Relaxed point defects in ZrO2 (Pca21)

Each is one defect in a periodic cell, named by the atoms that it adds and removes. Nearby atoms may have rearranged, and its site needn't be the most stable one. Unless it was free, the lattice is the bulk crystal's, which may come from another functional.

Mo in place of one Zr atom (MoO128Zr63, atomic moments summing to 1.8 μB), relaxed in r2SCAN:
192
Lattice="0 10.1458 10.1966 0 10.1458 -10.1966 -10.5737 10.1458 0" pbc="T T T"
O -1.213 10.372 -8.938
O -3.86 15.031 -8.917
O -6.504 15.407 -8.916
O -9.173 20.104 -8.926
O -7.231 18.11 -8.368
O -1.946 13.048 -8.338
Zr -0.17 8.971 -7.663
Zr -2.805 11.332 -7.651
Zr -5.451 14.035 -7.649
Zr -8.097 16.404 -7.646
O -1.43 10.327 -6.374
O -4.072 15.033 -6.367
O -6.719 15.405 -6.366
O -9.36 20.107 -6.378
O -8.658 22.495 -5.865
O -0.71 7.953 -5.825
O -3.354 12.336 -5.817
O -5.997 13.027 -5.822
O -0.706 13.021 -5.835
O -8.64 17.407 -5.818
O -3.352 17.41 -5.822
O -5.995 18.099 -5.824
Zr -2.482 8.958 -5.101
Zr -5.127 11.329 -5.098
Zr -7.772 14.034 -5.097
Zr -2.481 14.033 -5.104
Zr -10.417 16.402 -5.092
Zr -5.124 16.4 -5.099
Zr -7.768 19.104 -5.103
Zr -10.413 21.472 -5.104
O -1.207 5.246 -3.805
O -3.859 9.957 -3.817
O -6.502 10.33 -3.818
O -1.215 10.328 -3.822
O -9.143 15.032 -3.811
O -3.856 15.031 -3.817
O -6.499 15.404 -3.817
O -1.215 15.404 -3.818
O -9.145 20.106 -3.824
O -3.856 20.109 -3.817
O -6.5 20.476 -3.821
O -9.145 25.178 -3.82
O -1.933 7.945 -3.276
O -4.579 12.336 -3.271
O -7.222 13.027 -3.273
O -1.932 13.023 -3.279
O -9.862 17.411 -3.271
O -4.576 17.411 -3.275
O -7.22 18.1 -3.276
O -1.933 18.107 -3.267
O -9.861 22.485 -3.284
O -7.223 23.168 -3.284
Zr -5.45 8.959 -2.552
Zr -0.163 8.959 -2.553
Zr -2.807 11.33 -2.554
Zr -5.451 14.035 -2.55
Zr -0.162 14.034 -2.553
Zr -5.446 19.107 -2.553
Zr -8.091 21.475 -2.554
Zr -0.153 3.861 -2.526
Zr -2.798 6.245 -2.544
Zr -8.105 11.339 -2.543
Zr -8.089 16.403 -2.55
Zr -2.805 16.407 -2.546
O -1.424 5.226 -1.255
O -4.075 9.959 -1.269
O -6.722 10.327 -1.269
O -1.431 10.329 -1.271
O -9.36 15.036 -1.263
O -4.076 15.033 -1.266
O -6.719 15.4 -1.267
O -1.429 15.403 -1.267
O -9.36 20.105 -1.272
O -4.061 20.103 -1.272
O -6.712 20.477 -1.271
O -9.361 25.18 -1.269
O -0.712 2.822 -0.695
O -3.349 7.258 -0.723
O -0.714 7.947 -0.729
O -5.997 7.953 -0.721
O -8.676 12.345 -0.747
O -3.36 12.34 -0.727
O -6.016 13.016 -0.729
O -0.713 13.026 -0.727
O -8.64 17.412 -0.723
O -3.354 17.415 -0.722
O -5.997 18.101 -0.726
O -0.712 18.099 -0.725
O -8.643 22.483 -0.729
O -3.363 22.477 -0.721
O -6.002 23.17 -0.727
O -8.643 27.566 -0.733
Zr -2.47 3.862 0.01
Zr -5.123 6.251 -0.004
Zr -7.766 8.959 -0.002
Zr -2.485 8.959 -0.003
Mo -10.367 11.312 0.032
Zr -5.128 11.33 -0.004
Zr -7.782 14.028 0
Zr -2.485 14.035 -0.001
Zr -10.412 16.403 0.001
Zr -5.126 16.405 0
Zr -7.768 19.108 -0.002
Zr -2.469 19.124 -0.008
Zr -10.414 21.475 -0.003
Zr -5.126 21.472 -0.003
Zr -7.771 24.18 -0.003
Zr -10.413 26.551 -0.002
O -1.206 5.259 1.29
O -3.864 9.959 1.279
O -6.511 10.334 1.279
O -1.219 10.33 1.278
O -9.144 15.035 1.283
O -3.858 15.034 1.283
O -6.504 15.401 1.28
O -1.217 15.41 1.283
O -9.148 20.105 1.28
O -3.859 20.103 1.28
O -6.502 20.477 1.281
O -9.148 25.18 1.282
O -9.861 12.339 1.728
O -4.58 7.263 1.826
O -1.936 7.953 1.822
O -4.582 12.338 1.822
O -7.228 13.023 1.824
O -1.937 13.028 1.822
O -9.864 17.413 1.825
O -4.58 17.407 1.831
O -7.22 18.1 1.824
O -1.937 18.119 1.824
O -9.867 22.483 1.823
O -4.579 22.484 1.823
O -7.223 23.173 1.822
O -9.867 27.559 1.824
Zr -0.159 3.886 2.54
Zr -2.805 6.254 2.546
Zr -5.448 8.96 2.548
Zr -0.165 8.962 2.549
Zr -8.089 11.322 2.537
Zr -2.809 11.331 2.546
Zr -5.45 14.036 2.548
Zr -0.164 14.035 2.548
Zr -8.092 16.404 2.549
Zr -2.805 16.408 2.548
Zr -5.447 19.108 2.549
Zr -8.091 21.476 2.546
O -1.424 5.257 3.827
O -4.075 9.961 3.83
O -6.719 10.333 3.824
O -1.432 10.332 3.828
O -9.363 15.035 3.828
O -4.073 15.035 3.83
O -6.717 15.405 3.831
O -1.43 15.406 3.835
O -9.358 20.103 3.834
O -4.072 20.106 3.829
O -6.716 20.476 3.83
O -9.363 25.179 3.833
O -0.711 7.956 4.374
O -3.354 12.34 4.371
O -6.001 13.026 4.372
O -0.713 13.023 4.367
O -8.639 17.41 4.377
O -3.354 17.41 4.372
O -5.997 18.099 4.377
O -8.639 22.483 4.366
Zr -2.482 8.963 5.099
Zr -5.124 11.334 5.098
Zr -7.773 14.034 5.09
Zr -2.479 14.034 5.099
Zr -10.413 16.406 5.099
Zr -5.124 16.403 5.101
Zr -7.768 19.107 5.101
Zr -10.412 21.475 5.092
O -1.213 10.332 6.378
O -3.855 15.031 6.38
O -6.503 15.402 6.377
O -9.146 20.099 6.398
O -4.574 12.339 6.923
O -1.931 13.023 6.925
O -9.867 17.414 6.927
O -4.574 17.405 6.928
O -7.219 18.098 6.924
O -9.858 22.491 6.892
Zr -5.448 14.033 7.645
Zr -8.095 16.402 7.642
Zr -0.163 8.973 7.658
Zr -2.793 11.33 7.653
O -1.401 10.348 8.932
O -4.073 15.027 8.927
O -6.717 15.404 8.927
O -9.373 20.135 8.963

Mo in place of one Zr atom (MoO128Zr63, charge +1, atomic moments summing to 0.9 μB), relaxed in r2SCAN:
192
Lattice="0 10.1458 10.1966 0 10.1458 -10.1966 -10.5737 10.1458 0" pbc="T T T"
O -1.154 10.401 -8.946
O -3.857 15.028 -8.917
O -6.505 15.401 -8.911
O -9.161 20.101 -8.934
O -7.223 18.104 -8.371
O -1.946 13.048 -8.349
Zr -0.154 8.965 -7.661
Zr -2.805 11.341 -7.639
Zr -5.454 14.032 -7.64
Zr -8.094 16.394 -7.645
O -1.428 10.323 -6.383
O -4.071 15.032 -6.365
O -6.718 15.401 -6.361
O -9.353 20.104 -6.379
O -8.676 22.506 -5.898
O -0.706 7.956 -5.83
O -3.36 12.335 -5.818
O -6.002 13.025 -5.814
O -0.719 13.008 -5.849
O -8.639 17.406 -5.822
O -3.347 17.406 -5.818
O -5.993 18.097 -5.821
Zr -2.483 8.957 -5.103
Zr -5.13 11.325 -5.093
Zr -7.772 14.031 -5.097
Zr -2.487 14.031 -5.099
Zr -10.416 16.41 -5.103
Zr -5.124 16.398 -5.096
Zr -7.764 19.097 -5.097
Zr -10.415 21.466 -5.105
O -1.208 5.258 -3.811
O -3.862 9.953 -3.814
O -6.508 10.335 -3.807
O -1.218 10.326 -3.824
O -9.154 15.027 -3.811
O -3.859 15.028 -3.813
O -6.504 15.399 -3.814
O -1.219 15.401 -3.819
O -9.144 20.105 -3.824
O -3.853 20.11 -3.812
O -6.498 20.47 -3.817
O -9.148 25.173 -3.82
O -1.933 7.942 -3.279
O -4.583 12.334 -3.267
O -7.235 13.032 -3.253
O -1.931 13.019 -3.28
O -9.858 17.406 -3.27
O -4.573 17.408 -3.272
O -7.215 18.094 -3.271
O -1.933 18.109 -3.254
O -9.855 22.486 -3.297
O -7.218 23.159 -3.292
Zr -0.144 3.887 -2.572
Zr -0.167 8.954 -2.554
Zr -2.81 11.326 -2.552
Zr -0.162 14.029 -2.553
Zr -2.799 6.246 -2.54
Zr -5.45 8.952 -2.549
Zr -8.088 11.335 -2.545
Zr -5.448 14.034 -2.549
Zr -8.086 16.403 -2.549
Zr -2.807 16.401 -2.543
Zr -5.44 19.107 -2.548
Zr -8.089 21.469 -2.549
O -1.42 5.17 -1.257
O -4.08 9.955 -1.264
O -6.745 10.31 -1.262
O -1.432 10.319 -1.268
O -9.356 15.003 -1.259
O -4.076 15.032 -1.263
O -6.711 15.402 -1.263
O -1.428 15.401 -1.266
O -9.36 20.094 -1.266
O -4.051 20.104 -1.267
O -6.709 20.474 -1.265
O -9.359 25.184 -1.268
O -8.661 27.591 -0.757
O -0.687 2.731 -0.712
O -3.344 7.246 -0.717
O -5.992 7.949 -0.714
O -0.72 7.923 -0.739
O -8.698 12.298 -0.666
O -3.366 12.341 -0.727
O -6.04 13 -0.734
O -0.716 13.019 -0.729
O -8.635 17.392 -0.714
O -3.348 17.417 -0.716
O -5.995 18.1 -0.724
O -0.713 18.104 -0.722
O -8.648 22.481 -0.733
O -3.355 22.486 -0.721
O -6.001 23.165 -0.726
Zr -2.506 3.872 0.025
Zr -5.128 6.247 -0.001
Zr -7.761 8.943 0.016
Zr -2.483 8.953 0.001
Mo -10.376 11.346 0.005
Zr -5.124 11.324 0.001
Zr -7.766 14.044 0.007
Zr -2.486 14.034 0.002
Zr -10.409 16.395 0.004
Zr -5.12 16.408 0.003
Zr -7.765 19.1 0.006
Zr -2.467 19.121 -0.002
Zr -10.414 21.47 0.002
Zr -5.122 21.47 0.003
Zr -7.77 24.173 -0.001
Zr -10.414 26.545 -0.003
O -1.209 5.251 1.285
O -3.856 9.955 1.285
O -6.499 10.326 1.288
O -1.215 10.323 1.283
O -9.156 15.009 1.293
O -3.86 15.035 1.287
O -6.51 15.389 1.277
O -1.218 15.413 1.284
O -9.143 20.1 1.291
O -3.834 20.117 1.287
O -6.493 20.471 1.286
O -9.149 25.178 1.278
O -9.922 12.27 1.692
O -4.578 7.257 1.829
O -1.93 7.95 1.827
O -4.585 12.336 1.82
O -7.248 13.018 1.824
O -1.934 13.026 1.824
O -9.865 17.403 1.824
O -4.575 17.411 1.828
O -7.216 18.091 1.828
O -1.932 18.137 1.827
O -9.864 22.481 1.825
O -4.578 22.489 1.824
O -7.223 23.169 1.829
O -9.858 27.557 1.818
Zr -8.075 11.305 2.54
Zr -0.163 14.033 2.55
Zr -2.804 16.412 2.549
Zr -0.171 3.889 2.551
Zr -2.805 6.26 2.553
Zr -5.435 8.955 2.557
Zr -0.161 8.958 2.558
Zr -2.804 11.329 2.552
Zr -5.449 14.031 2.557
Zr -8.095 16.402 2.555
Zr -5.444 19.106 2.557
Zr -8.091 21.472 2.557
O -1.42 5.244 3.822
O -4.071 9.96 3.836
O -6.719 10.329 3.828
O -1.429 10.332 3.837
O -9.369 15.034 3.83
O -4.075 15.035 3.83
O -6.72 15.399 3.831
O -1.431 15.403 3.833
O -4.073 20.108 3.835
O -6.715 20.472 3.836
O -9.358 25.177 3.832
O -9.36 20.101 3.852
O -0.714 7.95 4.379
O -3.357 12.342 4.372
O -6.007 13.017 4.37
O -0.709 13.024 4.378
O -8.64 17.408 4.375
O -3.355 17.411 4.37
O -5.996 18.098 4.382
O -8.64 22.477 4.381
Zr -2.482 8.963 5.103
Zr -5.122 11.33 5.104
Zr -7.777 14.029 5.087
Zr -2.483 14.035 5.097
Zr -10.413 16.402 5.099
Zr -5.123 16.4 5.104
Zr -7.768 19.102 5.104
Zr -10.414 21.479 5.106
O -1.212 10.329 6.395
O -3.853 15.029 6.384
O -6.503 15.395 6.378
O -9.14 20.09 6.424
O -4.565 12.339 6.925
O -1.919 13.024 6.928
O -9.867 17.41 6.92
O -4.57 17.4 6.934
O -7.212 18.09 6.921
O -9.852 22.486 6.919
Zr -5.449 14.03 7.648
Zr -8.094 16.397 7.635
Zr -0.172 8.953 7.657
Zr -2.794 11.337 7.655
O -4.076 15.025 8.934
O -6.723 15.404 8.93
O -1.386 10.377 8.967
O -9.439 20.205 8.981

Mo in place of one Zr atom (MoO64Zr31, charge +2), loosely relaxed in HSE06:
96
Lattice="10.5737 0 0 5.2868 -10.1458 0 5.2868 0 -10.1966" pbc="T T T"
Mo 10.757 -8.977 -10.185
Zr 16.039 -8.958 -10.174
Zr 13.39 -6.263 -10.17
Zr 10.748 -3.915 -10.185
Zr 16 -3.87 -10.194
Zr 18.577 -6.239 -10.126
Zr 8.141 -1.237 -10.143
O 20.119 -9.907 -9.018
O 14.72 -9.993 -8.903
O 12.009 -5.263 -8.898
O 17.285 -5.223 -8.906
O 9.371 -4.906 -8.911
O 14.644 -4.897 -8.913
O 6.768 -0.156 -8.938
O 12.099 -0.127 -8.889
O 11.24 -7.997 -8.546
O 16.583 -7.899 -8.407
O 13.927 -7.279 -8.381
O 8.639 -7.249 -8.37
O 6.03 -2.853 -8.404
O 11.319 -2.851 -8.419
O 8.682 -2.207 -8.375
O 13.963 -2.156 -8.403
Zr 13.09 -8.975 -7.65
Zr 18.324 -8.897 -7.585
Zr 10.41 -6.253 -7.631
Zr 15.68 -6.248 -7.614
Zr 7.775 -3.876 -7.62
Zr 13.055 -3.86 -7.641
Zr 5.161 -1.194 -7.64
Zr 10.455 -1.191 -7.604
O 9.135 -9.969 -6.413
O 14.419 -9.961 -6.36
O 6.489 -5.233 -6.362
O 11.773 -5.226 -6.361
O 9.147 -4.905 -6.372
O 14.405 -4.892 -6.361
O 6.504 -0.166 -6.378
O 11.77 -0.147 -6.319
O 12.452 -7.903 -5.923
O 9.83 -7.293 -5.866
O 12.486 -2.835 -5.867
O 4.567 -2.188 -5.854
O 7.183 -7.92 -5.824
O 15.124 -7.273 -5.824
O 7.207 -2.859 -5.844
O 9.851 -2.2 -5.833
Zr 10.735 -8.96 -5.1
Zr 16.007 -8.943 -5.052
Zr 13.359 -6.26 -5.097
Zr 8.097 -6.246 -5.094
Zr 5.441 -3.859 -5.099
Zr 10.742 -3.876 -5.083
Zr 8.089 -1.18 -5.095
Zr 13.378 -1.174 -5.089
O 9.36 -9.958 -3.823
O 14.643 -9.977 -3.806
O 6.708 -5.252 -3.815
O 12.021 -5.243 -3.804
O 9.364 -4.902 -3.817
O 14.653 -4.884 -3.824
O 6.715 -0.173 -3.823
O 12.019 -0.182 -3.743
O 6.025 -7.929 -3.263
O 11.312 -7.921 -3.323
O 8.645 -7.278 -3.285
O 13.969 -7.29 -3.282
O 6.018 -2.872 -3.29
O 11.307 -2.871 -3.289
O 3.376 -2.224 -3.317
O 8.656 -2.207 -3.287
Zr 13.042 -8.956 -2.551
Zr 5.146 -6.219 -2.627
Zr 5.111 -1.198 -2.551
Zr 10.382 -1.206 -2.553
Zr 7.783 -8.938 -2.527
Zr 10.411 -6.257 -2.541
Zr 7.771 -3.888 -2.542
Zr 13.059 -3.889 -2.533
O 9.088 -10.031 -1.263
O 6.484 -5.315 -1.255
O 3.844 -5.057 -1.259
O 9.126 -4.909 -1.261
O 6.48 -0.176 -1.257
O 14.426 -9.946 -1.241
O 11.752 -5.231 -1.248
O 1.052 -0.054 -1.177
O 12.516 -7.913 -0.756
O 9.819 -7.321 -0.765
O 1.908 -2.838 -0.764
O 4.557 -2.276 -0.771
O 9.837 -2.204 -0.762
O 7.213 -2.89 -0.743
O 7.186 -8.039 -0.614
O 4.675 -7.555 -0.65
Zr 8.085 -1.205 -0.007

Mo in place of one Zr atom (MoO64Zr31, charge +1, atomic moments summing to 0.9 μB), loosely relaxed in HSE06:
96
Lattice="10.5737 0 0 5.2868 -10.1458 0 5.2868 0 -10.1966" pbc="T T T"
Zr 16.03 -8.959 -10.185
Zr 18.641 -6.269 -10.164
Zr 13.385 -6.248 -10.183
Zr 10.749 -3.891 -10.185
Zr 16.022 -3.879 -10.192
Zr 8.113 -1.207 -10.166
Zr 13.399 -1.173 -10.193
O 20.015 -9.892 -8.95
O 14.675 -9.98 -8.908
O 12.007 -5.263 -8.902
O 17.298 -5.239 -8.919
O 9.376 -4.9 -8.912
O 14.647 -4.899 -8.917
O 6.714 -0.167 -8.94
O 12.046 -0.155 -8.903
O 11.228 -8.012 -8.533
O 16.577 -7.924 -8.4
O 13.912 -7.286 -8.394
O 8.636 -7.248 -8.368
O 6.015 -2.861 -8.395
O 11.302 -2.863 -8.394
O 8.657 -2.202 -8.385
O 13.947 -2.168 -8.391
Zr 5.133 -1.173 -7.654
Zr 13.073 -8.983 -7.649
Zr 18.342 -8.934 -7.625
Zr 10.4 -6.253 -7.636
Zr 15.687 -6.258 -7.632
Zr 7.764 -3.883 -7.634
Zr 13.052 -3.87 -7.637
Zr 10.431 -1.188 -7.623
O 9.135 -9.972 -6.381
O 14.416 -9.968 -6.362
O 6.486 -5.242 -6.368
O 11.77 -5.234 -6.368
O 9.14 -4.905 -6.373
O 14.412 -4.897 -6.364
O 6.498 -0.169 -6.377
O 11.776 -0.164 -6.344
O 12.461 -7.909 -5.919
O 9.844 -7.289 -5.859
O 12.495 -2.853 -5.85
O 7.201 -7.931 -5.835
O 15.128 -7.284 -5.843
O 7.216 -2.869 -5.834
O 4.572 -2.198 -5.847
O 9.854 -2.202 -5.835
Zr 10.741 -8.96 -5.095
Zr 16.024 -8.95 -5.077
Zr 8.093 -6.254 -5.093
Zr 13.373 -6.26 -5.101
Zr 5.447 -3.874 -5.092
Zr 10.743 -3.879 -5.087
Zr 8.096 -1.187 -5.086
Zr 13.389 -1.185 -5.089
O 9.372 -9.963 -3.815
O 14.66 -9.973 -3.805
O 6.72 -5.249 -3.812
O 12.019 -5.243 -3.815
O 9.37 -4.898 -3.818
O 14.661 -4.899 -3.814
O 6.731 -0.163 -3.819
O 12.025 -0.182 -3.771
O 6.024 -7.929 -3.294
O 11.313 -7.923 -3.313
O 8.649 -7.274 -3.285
O 13.955 -7.286 -3.303
O 6.02 -2.864 -3.288
O 11.305 -2.864 -3.288
O 3.38 -2.217 -3.301
O 8.66 -2.197 -3.275
Zr 5.138 -6.253 -2.569
Zr 7.774 -8.947 -2.54
Zr 13.061 -8.949 -2.538
Zr 10.412 -6.256 -2.543
Zr 7.769 -3.88 -2.538
Zr 13.059 -3.89 -2.541
Zr 5.123 -1.19 -2.545
Zr 10.406 -1.188 -2.537
O 9.112 -9.997 -1.264
O 6.495 -5.27 -1.26
O 11.771 -5.239 -1.262
O 3.851 -4.98 -1.259
O 9.137 -4.897 -1.263
O 6.502 -0.174 -1.265
O 14.463 -9.921 -1.229
O 1.124 -0.065 -1.214
O 12.479 -7.922 -0.752
O 9.81 -7.307 -0.758
O 1.914 -2.84 -0.763
O 4.562 -2.234 -0.752
O 7.146 -7.978 -0.684
O 4.591 -7.43 -0.729
O 7.221 -2.869 -0.729
O 9.855 -2.193 -0.743
Mo 5.486 -8.937 -0.003

Mo in place of one Zr atom (MoO64Zr31, atomic moments summing to 1.9 μB), loosely relaxed in HSE06:
96
Lattice="10.5737 0 0 5.2868 -10.1458 0 5.2868 0 -10.1966" pbc="T T T"
Mo 10.783 -8.976 -10.159
Zr 16.025 -8.963 -10.192
Zr 13.369 -6.269 -10.187
Zr 18.681 -6.289 -10.174
Zr 10.744 -3.882 -10.183
Zr 16.027 -3.893 -10.189
Zr 8.094 -1.19 -10.187
O 14.647 -9.972 -8.917
O 19.946 -9.928 -8.936
O 12.016 -5.243 -8.907
O 17.3 -5.248 -8.913
O 9.377 -4.895 -8.905
O 14.652 -4.897 -8.91
O 6.693 -0.172 -8.924
O 12.009 -0.177 -8.913
O 11.293 -7.94 -8.488
O 16.577 -7.94 -8.393
O 8.639 -7.254 -8.351
O 13.931 -7.281 -8.389
O 6.006 -2.868 -8.384
O 11.293 -2.866 -8.378
O 8.644 -2.2 -8.384
O 13.938 -2.183 -8.385
Zr 13.053 -8.967 -7.651
Zr 5.119 -1.174 -7.653
Zr 18.341 -8.955 -7.646
Zr 10.409 -6.26 -7.643
Zr 15.696 -6.261 -7.641
Zr 7.763 -3.889 -7.635
Zr 13.053 -3.877 -7.637
Zr 10.409 -1.184 -7.637
O 9.133 -9.974 -6.374
O 14.416 -9.97 -6.37
O 6.486 -5.248 -6.362
O 11.777 -5.241 -6.365
O 9.137 -4.901 -6.362
O 14.418 -4.898 -6.359
O 6.492 -0.171 -6.371
O 11.779 -0.175 -6.359
O 12.479 -7.923 -5.884
O 7.21 -7.941 -5.839
O 9.858 -7.284 -5.845
O 15.133 -7.284 -5.846
O 7.215 -2.873 -5.829
O 12.5 -2.865 -5.835
O 4.57 -2.206 -5.838
O 9.857 -2.202 -5.836
Zr 10.741 -8.963 -5.087
Zr 16.027 -8.955 -5.093
Zr 8.094 -6.26 -5.091
Zr 13.386 -6.263 -5.091
Zr 5.453 -3.886 -5.08
Zr 10.74 -3.883 -5.086
Zr 8.098 -1.191 -5.089
Zr 13.39 -1.189 -5.087
O 9.374 -9.975 -3.819
O 14.663 -9.974 -3.819
O 6.734 -5.248 -3.806
O 12.019 -5.248 -3.817
O 9.376 -4.902 -3.812
O 14.666 -4.91 -3.802
O 6.735 -0.169 -3.818
O 12.017 -0.181 -3.794
O 6.017 -7.933 -3.313
O 11.306 -7.935 -3.298
O 8.657 -7.283 -3.293
O 13.943 -7.289 -3.293
O 6.014 -2.864 -3.284
O 11.301 -2.868 -3.282
O 3.373 -2.216 -3.289
O 8.659 -2.201 -3.28
Zr 13.069 -8.962 -2.532
Zr 7.755 -8.949 -2.531
Zr 5.13 -6.286 -2.517
Zr 10.412 -6.263 -2.538
Zr 7.77 -3.881 -2.536
Zr 13.055 -3.895 -2.536
Zr 5.124 -1.186 -2.543
Zr 10.413 -1.178 -2.528
O 9.133 -9.981 -1.269
O 14.455 -9.956 -1.264
O 11.776 -5.251 -1.266
O 6.491 -5.244 -1.259
O 3.85 -4.932 -1.254
O 9.13 -4.906 -1.261
O 6.502 -0.179 -1.269
O 1.192 -0.143 -1.227
O 7.17 -7.934 -0.758
O 12.481 -7.943 -0.739
O 4.562 -7.337 -0.709
O 9.831 -7.293 -0.745
O 1.924 -2.865 -0.743
O 7.213 -2.864 -0.73
O 4.561 -2.213 -0.741
O 9.854 -2.21 -0.735
Zr 8.113 -1.168 -0.001

Mo in place of one Zr atom (MoO64Zr31, charge -1, atomic moments summing to 2.8 μB), loosely relaxed in HSE06:
96
Lattice="10.5737 0 0 5.2868 -10.1458 0 5.2868 0 -10.1966" pbc="T T T"
Zr 18.704 -6.291 -10.194
Mo 10.924 -8.877 -10.009
O 19.943 -9.952 -8.958
O 14.648 -9.967 -8.928
O 12.006 -5.252 -8.91
O 17.297 -5.257 -8.916
O 9.362 -4.876 -8.912
O 14.65 -4.888 -8.913
O 6.73 -0.179 -8.891
O 12.003 -0.177 -8.93
O 16.579 -7.947 -8.382
O 13.933 -7.272 -8.388
O 8.638 -7.246 -8.351
O 6.004 -2.866 -8.386
O 11.298 -2.868 -8.394
O 8.642 -2.197 -8.387
O 13.937 -2.195 -8.366
O 11.278 -7.931 -8.212
Zr 18.356 -8.967 -7.673
Zr 7.757 -3.883 -7.651
Zr 5.115 -1.163 -7.669
Zr 10.406 -1.186 -7.665
Zr 13.07 -8.951 -7.621
Zr 15.703 -6.257 -7.649
Zr 10.392 -6.216 -7.613
Zr 13.052 -3.881 -7.638
O 9.149 -9.96 -6.385
O 14.439 -9.973 -6.381
O 6.486 -5.251 -6.365
O 11.781 -5.237 -6.352
O 9.122 -4.892 -6.356
O 14.423 -4.895 -6.364
O 6.502 -0.181 -6.363
O 11.793 -0.184 -6.39
O 9.863 -2.205 -5.858
O 7.226 -7.95 -5.847
O 12.528 -7.96 -5.785
O 9.865 -7.254 -5.791
O 15.145 -7.281 -5.85
O 7.21 -2.876 -5.836
O 12.501 -2.868 -5.83
O 4.572 -2.199 -5.836
Zr 10.743 -8.956 -5.096
Zr 16.041 -8.968 -5.114
Zr 8.089 -6.271 -5.077
Zr 13.397 -6.256 -5.074
Zr 5.449 -3.888 -5.085
Zr 10.734 -3.872 -5.071
Zr 8.101 -1.193 -5.102
Zr 13.391 -1.179 -5.107
O 14.658 -9.967 -3.852
O 9.361 -9.97 -3.829
O 6.734 -5.24 -3.816
O 12.016 -5.25 -3.814
O 9.375 -4.908 -3.815
O 14.664 -4.91 -3.808
O 6.723 -0.191 -3.82
O 12.005 -0.179 -3.841
O 11.274 -7.953 -3.279
O 6.006 -7.937 -3.321
O 8.636 -7.277 -3.265
O 13.931 -7.281 -3.276
O 6.001 -2.865 -3.286
O 11.292 -2.876 -3.274
O 3.356 -2.206 -3.295
O 8.659 -2.234 -3.334
Zr 7.765 -3.885 -2.551
Zr 5.114 -1.179 -2.551
Zr 7.732 -8.971 -2.541
Zr 13.049 -8.978 -2.546
Zr 5.119 -6.299 -2.501
Zr 10.408 -6.269 -2.546
Zr 13.056 -3.894 -2.539
Zr 10.402 -1.159 -2.522
O 14.292 -10.119 -1.382
O 9.123 -9.962 -1.278
O 11.787 -5.261 -1.274
O 6.499 -5.241 -1.263
O 3.856 -4.898 -1.262
O 9.141 -4.891 -1.271
O 1.222 -0.207 -1.292
O 6.437 -0.169 -1.269
O 7.201 -2.867 -0.752
O 12.501 -7.962 -0.727
O 7.237 -7.914 -0.749
O 4.577 -7.286 -0.723
O 9.867 -7.258 -0.727
O 1.933 -2.885 -0.73
O 4.553 -2.204 -0.745
O 9.858 -2.234 -0.734
Zr 10.723 -8.956 -0.002
Zr 8.099 -6.24 -0.001
Zr 5.447 -3.884 -0.002
Zr 10.749 -3.898 0.001
Zr 2.793 -1.172 -0.012
Zr 8.093 -1.182 -0.004

Mo in place of one Zr atom (MoO64Zr31, charge -2, atomic moments summing to 1.9 μB), relaxed in HSE06:
96
Lattice="10.5737 0 0 5.2868 -10.1458 0 5.2868 0 -10.1966" pbc="T T T"
Zr 18.724 -6.308 -10.187
Zr 13.384 -6.247 -10.194
Zr 10.726 -3.869 -10.195
Zr 16.038 -3.9 -10.191
Mo 11.107 -8.887 -9.93
O 14.645 -9.99 -8.968
O 19.955 -9.96 -8.958
O 11.995 -5.272 -8.902
O 17.294 -5.276 -8.92
O 9.356 -4.872 -8.911
O 14.646 -4.878 -8.911
O 12.004 -0.181 -8.939
O 6.685 -0.347 -8.848
O 16.565 -7.965 -8.376
O 13.935 -7.245 -8.395
O 5.98 -2.923 -8.358
O 11.3 -2.878 -8.389
O 8.653 -2.22 -8.399
O 13.929 -2.204 -8.365
O 8.616 -7.23 -8.334
O 11.186 -7.966 -8.07
Zr 18.372 -8.972 -7.69
Zr 12.99 -8.946 -7.702
Zr 15.696 -6.263 -7.654
Zr 7.746 -3.885 -7.654
Zr 5.103 -1.178 -7.667
Zr 10.396 -1.182 -7.674
Zr 10.377 -6.206 -7.591
Zr 13.051 -3.893 -7.635
O 9.149 -9.962 -6.388
O 14.444 -9.983 -6.422
O 6.483 -5.259 -6.357
O 14.422 -4.897 -6.356
O 6.496 -0.183 -6.352
O 11.805 -0.197 -6.404
O 11.776 -5.23 -6.342
O 9.116 -4.883 -6.349
O 7.235 -7.963 -5.855
O 15.151 -7.276 -5.852
O 9.865 -2.204 -5.863
O 9.857 -7.229 -5.755
O 7.212 -2.872 -5.838
O 12.503 -2.872 -5.827
O 4.566 -2.208 -5.818
O 12.533 -7.951 -5.748
Zr 16.028 -8.976 -5.156
Zr 10.757 -8.939 -5.114
Zr 8.079 -6.273 -5.078
Zr 13.408 -6.267 -5.062
Zr 5.452 -3.895 -5.076
Zr 10.735 -3.861 -5.063
Zr 8.101 -1.171 -5.126
Zr 13.391 -1.184 -5.112
O 14.658 -9.958 -3.875
O 11.993 -0.19 -3.85
O 9.363 -9.968 -3.849
O 6.755 -5.228 -3.803
O 12.026 -5.247 -3.808
O 9.383 -4.899 -3.809
O 14.684 -4.918 -3.79
O 6.72 -0.189 -3.822
O 6.002 -7.936 -3.377
O 11.271 -7.953 -3.267
O 8.647 -7.271 -3.282
O 6.003 -2.856 -3.286
O 11.291 -2.871 -3.268
O 3.351 -2.202 -3.29
O 8.665 -2.225 -3.347
O 13.937 -7.272 -3.24
Zr 7.729 -8.961 -2.579
Zr 13.047 -8.98 -2.553
Zr 5.112 -1.171 -2.563
Zr 5.152 -6.336 -2.454
Zr 10.411 -6.261 -2.548
Zr 7.772 -3.862 -2.545
Zr 13.061 -3.892 -2.53
Zr 10.396 -1.148 -2.521
O 8.978 -0.001 -1.418
O 9.118 -9.942 -1.301
O 11.788 -5.258 -1.275
O 6.492 -5.191 -1.259
O 3.851 -4.899 -1.253
O 9.136 -4.892 -1.269
O 1.224 -0.17 -1.285
O 6.42 -0.161 -1.274
O 7.224 -7.816 -0.904
O 4.551 -2.197 -0.756
O 12.518 -7.971 -0.721
O 4.63 -7.264 -0.672
O 9.877 -7.249 -0.723
O 1.931 -2.879 -0.727
O 7.203 -2.846 -0.745
O 9.867 -2.234 -0.734
Zr 10.722 -8.952 -0.008
Zr 2.79 -1.151 -0.024
Zr 8.106 -1.168 -0.005
